Relaxed structures from a DFT study of the aqueous cleavage of the Ti-O bond of Ti(OH)2F-OTi(OH)3 (a cluster model of TiO2) by H2O2 (keeping its O-O bond); 3 further explicit waters

They can include metastable forms and fragments. Learned potentials proposed many of the starting structures.

The reactants' complex (1 F, 13 H, 11 O and 2 Ti atoms, singlet), relaxed in B3LYP-D4 in a continuum of water:
27
pbc="F F F"
O 1.183 0.062 1.704
Ti 1.956 1.239 0.554
O 1.067 2.798 0.577
O 3.716 1.42 0.977
O 1.738 0.525 -1.145
Ti 0.529 -0.358 -2.093
O 0.318 -2.011 -1.356
O -1.074 0.501 -1.997
F 1.055 -0.508 -3.825
O -2.896 -1.416 -1.282
O -2.123 -1.946 -0.186
O -1.513 2.24 0.025
O 1.787 -2.505 0.81
O -1.529 0.035 1.602
H 0.188 0.025 1.749
H 0.089 2.771 0.392
H 4.246 2.214 0.794
H 0.892 -2.283 -0.578
H -2.35 -0.64 -1.578
H -1.252 1.227 -1.338
H -1.237 -2.13 -0.604
H -1.662 1.521 0.691
H -2.295 2.813 0.052
H 1.408 -3.176 1.397
H 1.607 -1.641 1.249
H -2.046 -0.079 2.413
H -1.802 -0.699 0.995

The products' complex (1 F, 13 H, 11 O and 2 Ti atoms, singlet), relaxed in B3LYP-D4 in a continuum of water:
27
pbc="F F F"
O -2.047 0.708 -1.675
Ti -0.602 -0.254 -2.328
O -0.872 -0.856 -4.019
O 0.867 0.784 -2.215
O -0.354 -1.686 -1.233
Ti 0.828 0.486 1.768
O -0.935 1.24 2.728
O -0.329 -0.91 1.296
F 1.627 0.869 3.366
O 1.754 1.213 0.308
O 0.631 2.015 0.74
O 2.313 -2.29 -0.708
O 2.309 -1.055 1.636
O -2.787 1.486 0.874
H -0.818 2.091 3.181
H 2.34 -1.528 0.747
H 1.301 0.924 -1.333
H -1.676 1.37 2.058
H -0.378 -1.465 -0.254
H -2.873 0.768 -2.181
H 1.4 -2.122 -1.041
H 2.896 -1.828 -1.33
H -2.479 1.186 -0.017
H 3.217 -0.757 1.81
H -1.256 -0.891 1.579
H -3.572 0.95 1.065
H -0.506 -0.448 -4.821

An intermediate (1 F, 13 H, 11 O and 2 Ti atoms, singlet), relaxed in B3LYP-D4 in a continuum of water:
27
pbc="F F F"
O 0.23 -1.885 -2.301
Ti 0.043 -0.128 -1.75
O 1.69 0.581 -1.539
O -0.951 0.937 -2.889
O -0.811 -0.198 -0.194
Ti -0.947 0.101 1.625
O -2.387 1.552 1.038
O -0.582 -1.998 1.745
F -2.195 -0.272 2.923
O 0.742 0.279 2.413
O 0.106 1.549 2.117
O -2.061 2.866 -1.232
O 1.39 -2.779 0.173
O 2.783 -0.406 0.726
H -2.228 2.073 0.191
H 1.039 -2.627 -0.731
H -0.636 1.211 -3.766
H -2.679 2.186 1.711
H 0.169 -2.335 1.161
H 0.761 -2.125 -3.078
H -1.417 3.586 -1.15
H -1.67 2.246 -1.893
H 2.132 -0.088 1.399
H 2.02 -2.039 0.32
H -0.428 -2.357 2.633
H 3.664 -0.235 1.092
H 2.221 0.306 -0.745

An intermediate (1 F, 13 H, 11 O and 2 Ti atoms, singlet), relaxed in B3LYP-D4 in a continuum of water:
27
pbc="F F F"
O -1.989 0.558 -1.037
Ti -0.517 1.606 -1.314
O -0.932 3.112 -2.268
O 0.73 0.696 -2.232
O 0.152 2.018 0.334
Ti 0.689 1.402 1.938
O 2.054 0.144 1.821
O -0.538 1.599 3.287
F 1.724 2.806 2.486
O -1.921 -0.354 1.508
O -0.496 -0.464 1.612
O 0.178 -2.274 -0.148
O -1.909 -1.964 -1.922
O 2.373 -0.814 -0.716
H -2.026 -0.353 -1.45
H -1.76 3.609 -2.165
H 1.398 0.136 -1.751
H 2.078 -0.646 2.386
H -1.37 1.096 3.249
H -2.04 0.066 0.609
H -0.232 -1.18 0.944
H 2.395 -0.423 0.195
H 0.358 -3.148 0.232
H -1.123 -2.187 -1.37
H -1.611 -2.055 -2.84
H 3.282 -1.067 -0.937
H 1.052 -1.918 -0.45

An intermediate (1 F, 13 H, 11 O and 2 Ti atoms, singlet), relaxed in B3LYP-D4 in a continuum of water:
27
pbc="F F F"
O -1.863 0.595 -0.999
Ti -0.475 1.74 -1.242
O -0.967 3.27 -2.108
O 0.796 0.929 -2.22
O 0.208 2.108 0.439
Ti 0.422 1.285 2.017
O 2.096 0.008 1.554
O -0.967 1.835 3.081
F 1.714 2.098 3.037
O -1.835 -0.365 1.586
O -0.405 -0.452 1.752
O 0.052 -2.489 0.018
O -1.787 -1.892 -1.922
O 2.111 -1.035 -0.894
H -1.873 -0.312 -1.43
H -1.862 3.648 -2.095
H 1.332 0.193 -1.819
H 2.964 0.378 1.779
H -1.835 1.418 2.93
H -1.928 -0.011 0.66
H -0.082 -1.818 0.736
H 2.171 -0.377 0.633
H 0.132 -3.349 0.457
H -1.127 -2.219 -1.262
H -1.344 -1.962 -2.781
H 2.906 -1.484 -1.22
H 1.445 -1.74 -0.688

An intermediate (1 F, 13 H, 11 O and 2 Ti atoms, singlet), relaxed in B3LYP-D4 in a continuum of water:
27
pbc="F F F"
O -1.338 -0.707 -2.219
Ti 0.453 -1.024 -1.713
O 0.581 -2.662 -2.526
O 0.837 -1.739 0.024
O 0.178 0.739 -0.624
Ti -1.054 1.532 0.745
O 0.648 1.717 2.021
O -0.882 -0.511 1.63
F -2.172 1.735 2.205
O -1.76 2.876 -0.346
O -0.611 3.307 0.405
O 2.462 -0.128 1.528
O 1.818 -0.215 -2.625
O -2.599 0.424 -0.251
H 1.364 1.021 1.878
H -2.902 -0.309 0.309
H 1.001 -2.693 0.079
H 1.093 2.579 1.999
H -1.795 -1.412 -2.704
H -0.587 -0.524 2.553
H 1.952 -0.778 0.984
H 1.009 1.239 -0.62
H 2.751 -0.619 2.312
H 1.872 0.741 -2.783
H -0.238 -1.076 1.12
H -2.211 -0.019 -1.071
H 0.132 -3.494 -2.311
